Relaxed structures from a DFT study of C on Zr's site in HfZrO4 (P-1)

They can include metastable forms and reference structures, such as a clean host or a free molecule. Learned potentials proposed many of the starting structures, and made any amorphous part.

A periodic cell (CHf12O48Zr11), relaxed in r2SCAN:
72
Lattice="-6.0065 5.1987 -5.2178 -6.0416 -5.2094 -5.2139 -3.3502 0.0228 10.493" pbc="T T T"
C -9.088 0.647 -7.041
O -8.571 -0.519 -6.906
Hf -7.36 -2.474 -6.254
O -9.064 1.556 -6.138
O -6.325 -3.912 -5.197
O -11.004 -1.386 -5.189
O -6.265 1.28 -5.097
O -11.465 1.391 -4.953
O -8.16 3.404 -4.502
O -8.108 -1.764 -4.42
Hf -9.882 -2.779 -4.13
Hf -4.806 -2.79 -4.098
Hf -9.901 2.38 -4.061
Hf -4.713 2.376 -4.087
Zr -11.994 -0.223 -3.719
Zr -6.935 -0.226 -3.664
O -8.655 0.873 -3.414
O -5.469 3.741 -2.781
O -6.02 -3.755 -2.665
O -10.438 -1.361 -2.656
O -5.289 -1.335 -2.693
O -5.824 1.298 -2.462
O -10.928 1.339 -2.394
O -12.785 -0.925 -1.794
O -7.631 -0.927 -1.796
O -2.507 -0.891 -1.792
O -7.715 4.285 -1.821
Zr -14.474 0.225 -1.493
Zr -9.313 0.215 -1.488
Zr -4.263 0.203 -1.488
Hf -6.43 -2.494 -1.08
Hf -6.413 2.881 -1.078
O -3.088 1.831 -0.882
O -8.196 -3.517 -0.754
O -8.141 1.722 -0.751
O -10.025 -1.29 -0.075
O -4.892 -1.314 -0.1
O -5.371 1.225 0.129
O -10.477 1.262 0.175
O -7.3 -1.675 0.799
O -7.312 3.587 0.781
O -12.377 -1.662 0.898
Hf -8.933 -2.847 1.111
Hf -8.899 2.421 1.104
Zr -11.057 -0.247 1.46
Zr -6.061 -0.239 1.515
Zr -0.909 -0.226 1.569
O -2.711 0.825 1.767
O -7.722 -4.246 1.902
O -7.767 0.904 1.87
O -12.795 0.973 2.217
O -4.514 -1.375 2.519
O -9.553 3.873 2.538
O -9.699 -1.355 2.573
O -10.079 -3.85 2.754
O -10.074 1.382 2.786
O -4.989 1.365 2.758
O -6.831 -0.953 3.462
Zr -3.382 0.224 3.7
Zr -8.474 0.259 3.773
Hf -5.619 -2.406 4.214
Hf -5.571 2.819 4.157
Hf -10.611 2.91 4.193
O -7.285 1.746 4.484
O -7.232 -3.619 4.675
O -4.072 -1.287 5.126
O -9.118 3.963 5.144
O -9.13 -1.286 5.193
O -4.489 1.289 5.368
O -6.364 -1.756 6.114
Zr -5.168 -0.214 6.775
O -6.865 0.897 7.071

A periodic cell (CHf12O48Zr11, charge +2), relaxed in r2SCAN:
72
Lattice="-6.0065 5.1987 -5.2178 -6.0416 -5.2094 -5.2139 -3.3502 0.0228 10.493" pbc="T T T"
C -9.083 0.649 -7.032
O -8.541 -0.511 -6.901
Hf -7.367 -2.464 -6.267
O -9.04 1.576 -6.139
O -11.078 -0.146 -5.418
O -6.336 -3.91 -5.177
O -11.429 1.254 -5.057
O -6.265 1.275 -5.107
O -8.134 3.406 -4.481
O -8.127 -1.767 -4.42
Hf -4.801 -2.787 -4.095
Hf -9.814 2.413 -4.064
Hf -9.762 -2.927 -4.049
Zr -6.942 -0.221 -3.702
Zr -12.114 -0.199 -3.577
Zr -6.837 4.952 -3.601
O -8.659 0.88 -3.414
O -10.502 -1.412 -2.773
O -6.014 -3.761 -2.653
O -5.32 -1.33 -2.7
O -5.444 3.686 -2.718
O -5.86 1.246 -2.459
O -10.967 1.325 -2.424
O -7.692 -0.952 -1.833
O -2.494 -0.89 -1.77
O -7.735 4.233 -1.827
O -12.821 -0.945 -1.731
Zr -9.375 0.182 -1.53
Zr -4.255 0.194 -1.494
Zr -14.525 0.234 -1.431
Hf -6.504 -2.439 -1.15
Hf -6.537 2.776 -1.138
O -3.122 1.867 -0.853
O -8.203 -3.547 -0.757
O -8.187 1.703 -0.801
O -4.923 -1.35 -0.099
O -10.047 -1.317 -0.121
O -5.332 1.334 0.143
O -10.457 1.246 0.165
O -7.263 -1.746 0.786
O -7.104 3.434 0.776
O -12.369 -1.702 0.906
Hf -8.958 -2.841 1.104
Hf -8.887 2.392 1.122
Zr -11.079 -0.257 1.447
Zr -6.059 -0.265 1.528
O -2.663 0.791 1.801
O -7.756 0.863 1.84
O -7.764 -4.249 1.936
O -12.798 0.965 2.228
O -9.699 -1.357 2.543
O -4.479 -1.4 2.525
O -9.517 3.865 2.545
O -10.101 -3.85 2.773
O -4.954 1.297 2.783
O -10.044 1.389 2.764
O -6.817 -0.977 3.436
Zr -8.477 0.23 3.759
Zr -3.393 0.176 3.753
Hf -5.619 -2.42 4.23
Hf -5.591 2.767 4.154
Hf -10.587 2.896 4.191
O -7.284 1.704 4.489
O -7.228 -3.631 4.687
O -9.139 -1.295 5.174
O -4.036 -1.318 5.16
O -9.11 3.957 5.188
O -4.495 1.263 5.386
O -6.363 -1.752 6.111
Hf -8.048 2.374 6.411
Zr -5.162 -0.225 6.796
O -6.87 0.882 7.103

A periodic cell (CHf12O48Zr11, charge +4), relaxed in r2SCAN:
72
Lattice="-6.0065 5.1987 -5.2178 -6.0416 -5.2094 -5.2139 -3.3502 0.0228 10.493" pbc="T T T"
O -10.329 1.118 -7.327
O -8.884 -1.017 -6.995
C -10.144 -1.179 -6.795
Hf -7.34 -2.479 -6.228
O -10.666 -1.311 -5.607
O -6.28 -3.879 -5.065
O -6.249 1.302 -5.123
O -11.348 1.441 -4.956
O -8.15 3.4 -4.541
O -8.097 -1.73 -4.401
Hf -9.781 -2.83 -4.059
Hf -9.916 2.469 -3.944
Zr -6.972 -0.172 -3.659
Zr -12.065 -0.072 -3.67
O -8.67 0.938 -3.434
O -10.488 -1.304 -2.791
O -5.359 -1.323 -2.664
O -4.941 3.813 -2.563
O -5.719 -3.876 -2.489
O -5.798 1.397 -2.498
O -10.949 1.41 -2.374
O -7.542 4.261 -1.886
O -2.518 -0.995 -1.811
O -7.666 -0.86 -1.771
O -12.739 -0.822 -1.752
Zr -9.39 0.213 -1.487
Zr -4.219 0.205 -1.485
Zr -14.418 0.294 -1.402
Hf -6.534 2.718 -1.026
Hf -6.445 -2.325 -0.949
O -8.102 -3.495 -0.704
O -8.207 1.741 -0.736
O -2.995 1.673 -0.736
O -10.039 -1.252 -0.082
O -4.879 -1.211 -0.016
O -10.494 1.303 0.217
O -5.351 1.354 0.166
O -12.348 -1.682 0.825
O -7.276 -1.613 0.831
O -7.115 3.546 0.786
Hf -8.954 -2.764 1.147
Hf -8.911 2.442 1.147
Zr -0.972 -0.257 1.49
Zr -11.168 -0.18 1.519
Zr -6.039 -0.146 1.596
O -7.733 -4.202 1.923
O -13.033 0.942 1.859
O -2.542 0.905 1.853
O -7.767 0.961 1.885
O -9.766 -1.292 2.588
O -4.444 -1.289 2.609
O -9.457 3.893 2.609
O -10.039 -3.833 2.821
O -10.169 1.395 2.815
O -4.845 1.378 2.794
O -6.807 -0.883 3.452
Zr -8.5 0.251 3.748
Zr -3.294 0.257 3.797
Hf -5.549 2.859 4.139
Hf -5.566 -2.316 4.232
Hf -10.498 2.934 4.18
O -7.248 1.738 4.467
O -7.243 -3.435 4.568
O -9.15 -1.23 5.164
O -3.958 -1.238 5.199
O -9.076 3.976 5.254
O -4.428 1.323 5.398
O -6.323 -1.634 6.079
Hf -8.076 -2.591 6.31
Hf -7.935 2.325 6.31
Zr -5.074 -0.172 6.823
O -6.792 0.919 7.128

A periodic cell (CHf12O48Zr11, charge -2), relaxed in r2SCAN:
72
Lattice="-6.0065 5.1987 -5.2178 -6.0416 -5.2094 -5.2139 -3.3502 0.0228 10.493" pbc="T T T"
O -8.335 -0.5 -6.803
C -9.392 0.301 -6.443
Hf -7.352 -2.402 -6.273
Hf -7.268 2.848 -6.296
O -8.933 1.49 -6.029
O -6.314 -3.923 -5.196
O -11.039 -1.438 -5.129
O -6.24 1.277 -5.087
O -11.503 1.402 -4.917
O -8.146 3.417 -4.485
O -8.105 -1.783 -4.382
Hf -9.874 -2.792 -4.111
Hf -9.872 2.353 -4.085
Zr -12.018 -0.217 -3.703
Zr -6.906 -0.249 -3.66
O -8.636 0.862 -3.394
O -5.488 3.698 -2.782
O -6.067 -3.754 -2.662
O -5.273 -1.362 -2.696
O -10.432 -1.353 -2.636
O -5.816 1.274 -2.452
O -10.92 1.336 -2.407
O -7.613 -0.915 -1.768
O -2.515 -0.931 -1.804
O -7.689 4.309 -1.788
O -12.771 -0.859 -1.747
Zr -9.328 0.207 -1.465
Zr -4.245 0.193 -1.489
Zr -14.504 0.258 -1.509
Hf -6.422 -2.501 -1.093
Hf -6.419 2.861 -1.071
O -3.079 1.823 -0.866
O -8.225 -3.464 -0.784
O -8.139 1.726 -0.761
O -10.053 -1.253 -0.054
O -4.878 -1.326 -0.109
O -5.362 1.205 0.126
O -10.481 1.302 0.15
O -7.285 -1.692 0.823
O -7.317 3.571 0.798
O -12.34 -1.756 0.928
Hf -8.972 -2.796 1.123
Hf -8.914 2.417 1.101
Zr -6.054 -0.24 1.516
Zr -11.213 -0.123 1.549
Zr -0.876 -0.217 1.567
O -12.858 0.92 1.643
O -7.8 -4.305 1.815
O -2.71 0.798 1.759
O -7.755 0.903 1.833
O -4.494 -1.387 2.509
O -9.557 3.893 2.527
O -9.626 -1.354 2.573
O -10.12 -3.825 2.751
O -10.026 1.429 2.752
O -4.973 1.384 2.756
O -6.765 -0.844 3.467
Zr -8.497 0.243 3.75
Zr -3.365 0.241 3.702
Hf -5.609 -2.377 4.173
Hf -5.571 2.839 4.185
O -7.353 -3.392 4.394
O -7.298 1.772 4.454
O -4.039 -1.256 5.118
O -9.109 3.962 5.137
O -9.137 -1.252 5.184
O -4.498 1.297 5.362
O -6.35 -1.715 6.056
Hf -8.097 -2.836 6.379
Hf -8.041 2.391 6.396
Zr -5.155 -0.218 6.764
O -6.87 0.871 7.07

A periodic cell (CHf12O48Zr11, charge -1, atomic moments summing to 0.7 μB), relaxed in r2SCAN:
72
Lattice="-6.0065 5.1987 -5.2178 -6.0416 -5.2094 -5.2139 -3.3502 0.0228 10.493" pbc="T T T"
O -8.47 -0.536 -6.923
C -9.324 0.555 -6.947
Hf -7.39 -2.402 -6.272
Hf -7.297 2.851 -6.313
O -9.011 1.577 -6.096
O -6.32 -3.905 -5.196
O -11.013 -1.398 -5.178
O -6.246 1.274 -5.09
O -11.487 1.383 -4.95
O -8.152 3.417 -4.493
O -8.114 -1.761 -4.407
Hf -9.883 -2.784 -4.127
Hf -4.774 -2.839 -4.077
Hf -9.872 2.34 -4.112
Zr -12.006 -0.223 -3.713
Zr -6.919 -0.237 -3.669
O -8.639 0.865 -3.399
O -5.478 3.734 -2.789
O -6.038 -3.758 -2.661
O -10.441 -1.359 -2.652
O -5.282 -1.347 -2.701
O -5.823 1.293 -2.458
O -10.921 1.326 -2.399
O -12.801 -0.924 -1.796
O -7.625 -0.929 -1.793
O -2.506 -0.884 -1.799
O -7.709 4.292 -1.82
Zr -14.504 0.236 -1.491
Zr -9.314 0.211 -1.474
Zr -4.258 0.204 -1.489
Hf -6.429 -2.5 -1.085
Hf -6.415 2.883 -1.081
O -3.087 1.822 -0.867
O -8.207 -3.508 -0.762
O -8.136 1.719 -0.749
O -10.039 -1.277 -0.068
O -4.892 -1.317 -0.112
O -5.369 1.219 0.129
O -10.475 1.276 0.186
O -7.296 -1.676 0.795
O -7.319 3.593 0.776
O -12.378 -1.664 0.894
Hf -8.946 -2.827 1.112
Hf -8.898 2.414 1.112
Zr -6.047 -0.253 1.514
Zr -11.102 -0.206 1.527
Zr -0.907 -0.226 1.551
O -2.712 0.82 1.763
O -7.74 -4.242 1.9
O -7.737 0.912 1.865
O -12.771 1.001 2.208
O -4.5 -1.392 2.501
O -9.566 3.886 2.522
O -9.653 -1.342 2.553
O -10.098 -3.822 2.758
O -10.02 1.4 2.781
O -4.981 1.368 2.76
O -6.815 -0.954 3.453
Zr -3.38 0.222 3.695
Zr -8.468 0.253 3.77
Hf -5.605 -2.409 4.204
Hf -5.572 2.835 4.166
O -7.272 1.738 4.484
O -7.225 -3.62 4.658
O -4.065 -1.282 5.116
O -9.124 3.958 5.134
O -9.129 -1.286 5.187
O -4.49 1.29 5.368
O -6.365 -1.734 6.09
Hf -8.06 2.404 6.397
Zr -5.17 -0.21 6.768
O -6.866 0.904 7.074

A periodic cell (CHf12O48Zr11, charge +1, atomic moments summing to 0.9 μB), relaxed in r2SCAN:
72
Lattice="-6.0065 5.1987 -5.2178 -6.0416 -5.2094 -5.2139 -3.3502 0.0228 10.493" pbc="T T T"
O -8.858 -1.209 -7.092
C -10.114 -0.749 -6.74
O -10.072 0.569 -6.605
Hf -7.36 -2.445 -6.275
O -10.693 -1.317 -5.544
O -6.257 -3.905 -5.17
O -6.234 1.308 -5.081
O -11.455 1.474 -4.878
O -8.175 3.341 -4.563
O -8.116 -1.727 -4.428
Hf -9.797 -2.847 -4.095
Hf -9.904 2.458 -3.966
Zr -6.935 -0.21 -3.681
Zr -12.037 -0.099 -3.663
O -8.665 0.9 -3.434
O -10.48 -1.325 -2.772
O -6.106 -3.675 -2.669
O -5.287 -1.289 -2.69
O -5.058 3.946 -2.567
O -5.782 1.421 -2.489
O -10.922 1.379 -2.346
O -7.607 4.269 -1.863
O -2.508 -0.995 -1.834
O -7.631 -0.882 -1.798
O -12.763 -0.837 -1.777
Zr -9.335 0.228 -1.468
Zr -4.216 0.202 -1.483
Zr -14.448 0.306 -1.454
Hf -6.425 -2.418 -1.061
Hf -6.442 2.813 -1.067
O -8.162 -3.485 -0.73
O -2.962 1.604 -0.708
O -8.134 1.744 -0.744
O -4.875 -1.254 -0.059
O -10.04 -1.249 -0.108
O -5.356 1.322 0.147
O -10.439 1.326 0.219
O -12.355 -1.657 0.79
O -7.301 -1.612 0.8
O -7.1 3.547 0.784
Hf -8.968 -2.748 1.122
Hf -8.874 2.438 1.134
Zr -6.063 -0.186 1.548
Zr -11.225 -0.126 1.55
Zr -0.839 -0.097 1.597
O -2.642 0.833 1.819
O -12.82 1.036 1.839
O -7.742 -4.21 1.887
O -7.744 0.964 1.889
O -9.726 -1.283 2.58
O -4.471 -1.32 2.581
O -9.464 3.903 2.583
O -10.057 -3.818 2.768
O -10.094 1.409 2.849
O -4.901 1.375 2.776
O -6.794 -0.881 3.437
Zr -8.491 0.245 3.78
Zr -3.332 0.259 3.761
Hf -5.559 2.867 4.138
Hf -5.588 -2.33 4.241
Hf -10.504 2.943 4.22
O -7.258 -3.435 4.526
O -7.27 1.757 4.493
O -9.162 -1.242 5.169
O -3.964 -1.239 5.18
O -9.087 3.996 5.258
O -4.465 1.324 5.375
O -6.353 -1.61 6.048
Hf -8.076 -2.76 6.406
Hf -7.943 2.403 6.376
Zr -5.106 -0.19 6.8
O -6.787 0.959 7.134

A periodic cell (CHf12O48Zr11, charge +3, atomic moments summing to 0.9 μB), relaxed in r2SCAN:
72
Lattice="-6.0065 5.1987 -5.2178 -6.0416 -5.2094 -5.2139 -3.3502 0.0228 10.493" pbc="T T T"
O -8.919 -0.92 -6.981
O -9.236 1.909 -6.959
C -10.167 -1.146 -6.793
Hf -7.363 -2.48 -6.274
O -10.693 -1.324 -5.616
O -6.32 -3.895 -5.186
O -6.256 1.275 -5.132
O -11.362 1.387 -4.974
O -8.19 3.335 -4.554
O -8.115 -1.761 -4.421
Hf -9.814 -2.855 -4.084
Hf -4.835 -2.717 -4.105
Hf -9.918 2.45 -3.974
Zr -6.98 -0.205 -3.681
Zr -12.071 -0.083 -3.657
O -8.689 0.89 -3.434
O -10.506 -1.331 -2.794
O -5.984 -3.777 -2.672
O -5.338 -1.275 -2.685
O -4.956 3.898 -2.575
O -5.822 1.439 -2.518
O -10.962 1.361 -2.354
O -7.585 4.248 -1.895
O -12.797 -0.895 -1.786
O -7.668 -0.921 -1.807
O -2.472 -0.853 -1.782
Zr -9.362 0.181 -1.497
Zr -4.251 0.212 -1.496
Zr -14.467 0.25 -1.423
Hf -6.404 -2.463 -1.07
Hf -6.564 2.728 -1.042
O -3.047 1.735 -0.794
O -8.135 -3.557 -0.718
O -8.198 1.708 -0.73
O -10.053 -1.275 -0.098
O -4.891 -1.26 -0.062
O -5.372 1.32 0.142
O -10.459 1.285 0.232
O -7.288 -1.657 0.776
O -12.396 -1.603 0.831
O -7.13 3.55 0.776
Hf -8.947 -2.789 1.106
Hf -8.895 2.419 1.173
Zr -11.138 -0.171 1.522
Zr -6.063 -0.228 1.547
Zr -0.932 -0.139 1.543
O -2.669 0.815 1.778
O -7.72 0.94 1.89
O -7.701 -4.163 1.979
O -12.634 1.386 2.299
O -9.778 -1.296 2.573
O -4.485 -1.339 2.594
O -9.497 3.877 2.596
O -10.044 -3.827 2.764
O -10.041 1.374 2.798
O -4.895 1.359 2.785
O -6.852 -1.001 3.425
Zr -8.477 0.226 3.762
Zr -3.354 0.214 3.767
Hf -5.562 2.845 4.13
Hf -10.587 2.893 4.182
Hf -5.616 -2.384 4.278
O -7.244 1.716 4.494
O -7.184 -3.659 4.796
O -9.163 -1.276 5.163
O -4.004 -1.279 5.185
O -9.121 3.975 5.282
O -4.46 1.305 5.373
O -6.392 -1.638 6.087
Hf -7.983 2.355 6.301
Zr -5.13 -0.178 6.802
O -6.825 0.948 7.106

A periodic cell (CHf24O96Zr23), relaxed in r2SCAN:
144
Lattice="4.2063 -10.4216 -5.2528 -4.2767 -10.3946 5.2606 -6.9153 -0.0147 -10.4522" pbc="T T T"
Zr -3.565 -10.633 -14.12
O -2.649 -8.943 -13.129
O -4.368 -11.295 -12.253
O -4.301 -6.106 -12.256
Hf -3.117 -12.751 -11.557
Hf -3.097 -7.687 -11.564
O -4.862 -13.909 -11.254
O -4.87 -8.675 -11.257
O -6.751 -11.699 -10.562
O -6.713 -6.483 -10.552
O -6.678 -1.282 -10.576
O -6.732 -16.927 -10.539
O -1.66 -11.794 -10.464
O -2.122 -9.017 -10.232
O -3.991 -12.09 -9.679
O -3.922 -6.915 -9.651
O -3.944 -17.379 -9.621
Hf -5.618 -13.225 -9.379
Hf -5.607 -8.021 -9.361
Hf -5.748 -18.391 -9.337
Hf -0.559 -8.045 -9.339
Hf -5.631 -2.823 -9.333
Zr -2.675 -10.637 -9.004
Zr -2.727 -5.444 -8.95
Zr -7.878 -15.839 -8.895
Zr -2.746 -15.846 -8.946
Zr -7.838 -10.635 -8.913
Zr -7.822 -5.437 -8.906
O -4.448 -9.529 -8.657
O 0.676 -9.534 -8.691
O -4.446 -14.724 -8.638
O -4.423 -4.319 -8.644
O -1.126 -6.59 -7.964
O -6.352 -1.466 -7.998
O -6.245 -16.913 -7.934
O -6.271 -11.767 -7.945
O -1.101 -11.759 -7.927
O -6.247 -6.571 -7.928
O -6.769 -14.249 -7.701
O -1.645 -14.246 -7.733
O -6.758 -9.061 -7.697
O -1.603 -9.064 -7.686
O -6.741 -3.912 -7.69
O 1.699 -11.281 -7.051
O -3.452 -16.522 -7.024
O -8.579 -11.314 -7.009
O -3.431 -11.306 -7.048
O -8.599 -6.163 -7.005
O -3.408 -6.068 -6.998
Zr -5.128 -10.19 -6.785
Zr -5.19 -15.396 -6.729
Zr -0.036 -10.198 -6.74
Zr -5.161 -4.992 -6.731
Hf -2.184 -17.931 -6.329
Hf -7.411 -12.812 -6.308
Hf -2.267 -12.794 -6.313
Hf -7.404 -7.618 -6.267
Hf -2.245 -7.595 -6.297
O -3.99 -19.252 -6.161
O -3.976 -3.378 -6.093
O -9.113 -13.868 -5.988
O -3.98 -13.891 -6.004
O -3.961 -8.669 -6.021
O 1.15 -8.665 -6.048
O -9.024 -8.823 -5.813
O -0.697 -16.877 -5.352
O -5.824 -16.889 -5.323
O -5.808 -11.71 -5.341
O -0.713 -11.688 -5.325
O -5.829 -6.526 -5.321
O -0.687 -6.458 -5.336
O -6.317 -14.328 -5.082
O -1.173 -14.337 -5.112
O -6.266 -9.161 -5.1
O -1.161 -9.126 -5.093
O -6.256 -3.977 -5.103
O -1.175 -3.887 -5.127
O -3.065 -17.396 -4.499
O 2.119 -6.931 -4.454
O -8.164 -12.077 -4.356
O -3.045 -12.143 -4.406
O 2.096 -12.133 -4.45
O -2.992 -6.954 -4.394
O -2.976 -1.744 -4.425
Hf -4.728 -13.259 -4.128
Hf 0.407 -13.218 -4.139
Hf -4.704 -8.01 -4.131
Hf 0.415 -8.027 -4.132
Hf -4.751 -2.756 -4.146
Zr -6.853 -10.665 -3.805
Zr -1.849 -15.854 -3.716
Zr -1.822 -10.634 -3.697
Zr -1.811 -5.416 -3.684
O -3.572 -14.761 -3.427
O 1.567 -14.738 -3.422
O -3.58 -9.556 -3.421
O 1.538 -9.546 -3.438
O -3.538 -4.324 -3.445
O -8.575 -9.435 -3.037
O -0.272 -16.977 -2.728
O -5.495 -11.773 -2.692
O -0.265 -11.778 -2.719
O -0.219 -6.562 -2.717
O -5.332 -6.538 -2.706
O -0.764 -19.461 -2.51
O -5.854 -14.261 -2.459
O -0.758 -14.273 -2.491
O -0.759 -9.052 -2.479
O -5.857 -9.025 -2.487
O -0.704 -3.843 -2.494
O -2.584 -16.51 -1.82
O -2.576 -11.301 -1.787
C -8.227 -9.739 -1.807
O -2.531 -6.069 -1.786
O -7.712 -10.906 -1.668
Zr -4.286 -15.396 -1.496
Zr 0.847 -15.373 -1.512
Zr -4.263 -10.166 -1.487
Zr 0.853 -10.178 -1.514
Zr 0.896 -4.984 -1.506
Zr -4.24 -4.927 -1.523
Hf -1.408 -18.014 -1.082
Hf -1.382 -12.802 -1.075
Hf -1.351 -7.58 -1.072
Hf -1.336 -2.363 -1.066
Hf -6.484 -12.85 -0.991
O -3.109 -13.881 -0.777
O -3.08 -8.666 -0.781
O -3.057 -3.442 -0.794
O -4.938 -11.663 -0.092
O -0.318 -19.532 0.062
O -0.296 -14.338 0.122
O -5.404 -9.1 0.129
O -0.275 -9.115 0.132
O -0.253 -3.915 0.132
O -2.147 -12.122 0.82
O -2.12 -6.924 0.813
Hf -3.842 -13.197 1.13
Hf -3.817 -8.01 1.125
Zr -6.082 -10.6 1.553
O -2.678 -14.711 1.832
O -2.632 -9.477 1.867
O -4.483 -11.741 2.523
Zr -3.39 -10.182 3.749

A periodic cell (CHf24O96Zr23, charge +2), relaxed in r2SCAN:
144
Lattice="4.2063 -10.4216 -5.2528 -4.2767 -10.3946 5.2606 -6.9153 -0.0147 -10.4522" pbc="T T T"
Zr -3.544 -10.624 -14.129
O -2.644 -8.928 -13.139
O -4.405 -11.318 -12.291
O -4.303 -6.089 -12.278
Hf -3.228 -12.797 -11.635
Hf -3.155 -7.63 -11.65
O -4.873 -13.886 -11.3
O -4.863 -8.685 -11.264
O -1.712 -10.576 -10.701
O -6.721 -16.924 -10.553
O -6.704 -11.697 -10.567
O -6.687 -6.483 -10.557
O -6.654 -1.279 -10.566
O -2 -14.214 -10.344
O -2.073 -9.173 -10.349
O -3.793 -12.172 -9.71
O -3.864 -6.984 -9.657
O -3.927 -17.355 -9.619
Hf -5.595 -13.212 -9.375
Hf -5.618 -8.004 -9.365
Hf -5.728 -18.382 -9.347
Hf -0.464 -8.011 -9.348
Hf -5.614 -2.817 -9.341
Zr -2.711 -5.461 -8.953
Zr -7.872 -15.816 -8.933
Zr -2.724 -15.817 -8.939
Zr -7.819 -10.631 -8.919
Zr -2.767 -10.602 -8.859
Zr -7.816 -5.438 -8.92
O 0.71 -9.517 -8.69
O -4.414 -4.331 -8.653
O -4.424 -14.71 -8.649
O -4.465 -9.518 -8.625
O -6.252 -16.89 -7.959
O -6.217 -11.755 -7.963
O -1.139 -11.794 -8.048
O -1.095 -6.59 -7.98
O -6.347 -1.487 -7.969
O -6.226 -6.562 -7.931
O -1.587 -14.289 -7.706
O -6.742 -14.235 -7.719
O -1.605 -9.054 -7.731
O -6.758 -9.05 -7.691
O -6.75 -3.93 -7.691
O 1.696 -11.295 -7.073
O -3.432 -16.517 -7.039
O -8.541 -11.315 -7.011
O -3.45 -11.311 -6.991
O -8.589 -6.149 -7.012
O -3.39 -6.047 -7.001
Zr -0.017 -10.197 -6.768
Zr -5.177 -15.415 -6.741
Zr -5.171 -10.17 -6.736
Zr -5.141 -4.962 -6.744
Hf -2.154 -17.936 -6.349
Hf -7.395 -12.821 -6.311
Hf -2.261 -12.826 -6.314
Hf -7.394 -7.59 -6.263
Hf -2.234 -7.589 -6.302
O -3.962 -19.228 -6.157
O 1.163 -8.679 -6.063
O -3.979 -3.318 -6.081
O -9.093 -13.871 -5.989
O -3.969 -13.908 -6.011
O -3.961 -8.649 -6.03
O -9.001 -8.811 -5.811
O -5.826 -16.985 -5.351
O -0.709 -11.695 -5.379
O -0.681 -16.882 -5.341
O -5.81 -11.712 -5.336
O -0.665 -6.46 -5.348
O -5.824 -6.443 -5.315
O -6.296 -14.372 -5.095
O -1.155 -14.338 -5.106
O -6.257 -9.139 -5.09
O -1.152 -9.128 -5.125
O -1.158 -3.885 -5.131
O -3.044 -17.387 -4.498
O 2.113 -12.122 -4.465
O 2.136 -6.93 -4.465
O -3.025 -12.167 -4.406
O -2.971 -6.94 -4.404
O -2.96 -1.728 -4.431
O -8.151 -12.085 -4.347
Hf 0.426 -13.207 -4.151
Hf 0.434 -8.036 -4.152
Hf -4.718 -13.266 -4.133
Hf -4.681 -7.997 -4.13
Hf -4.599 -2.873 -4.064
Zr -6.851 -10.66 -3.794
Zr -1.826 -15.836 -3.706
Zr -1.819 -10.637 -3.724
Zr -1.738 -5.444 -3.693
O 1.564 -9.536 -3.45
O -3.562 -14.767 -3.431
O 1.572 -14.737 -3.437
O -3.566 -9.549 -3.437
O -3.487 -4.343 -3.427
O -8.574 -9.436 -3.021
O -0.252 -16.976 -2.729
O -5.478 -11.769 -2.698
O -0.259 -11.771 -2.744
O -0.185 -6.564 -2.728
O -5.304 -6.533 -2.704
O -0.743 -19.464 -2.514
O -5.845 -14.259 -2.466
O -0.749 -14.272 -2.493
O -5.837 -9.016 -2.494
O -0.749 -9.048 -2.503
O -0.691 -3.841 -2.502
O -2.565 -16.508 -1.822
O -2.555 -11.292 -1.799
C -8.215 -9.731 -1.794
O -2.496 -6.076 -1.794
O -7.677 -10.89 -1.657
Zr -4.263 -15.386 -1.5
Zr 0.831 -15.4 -1.538
Zr -4.242 -10.163 -1.498
Zr 0.842 -10.167 -1.538
Zr -4.206 -4.965 -1.473
Zr 0.889 -4.963 -1.512
Hf -1.394 -18.02 -1.087
Hf -1.364 -12.789 -1.086
Hf -1.336 -7.588 -1.078
Hf -1.321 -2.356 -1.07
Hf -6.448 -12.835 -1.008
O -3.085 -13.874 -0.783
O -3.064 -8.665 -0.786
O -3.041 -3.443 -0.806
O -4.918 -11.659 -0.096
O -0.296 -19.53 0.056
O -0.248 -14.324 0.119
O -5.387 -9.094 0.122
O -0.264 -9.113 0.124
O -0.238 -3.91 0.125
O -2.118 -12.115 0.808
O -2.102 -6.928 0.807
Hf -3.821 -13.184 1.121
Hf -3.795 -8.018 1.123
Zr -6.044 -10.592 1.549
O -2.664 -14.697 1.825
O -2.611 -9.482 1.867
O -4.461 -11.737 2.527
Zr -3.36 -10.179 3.749
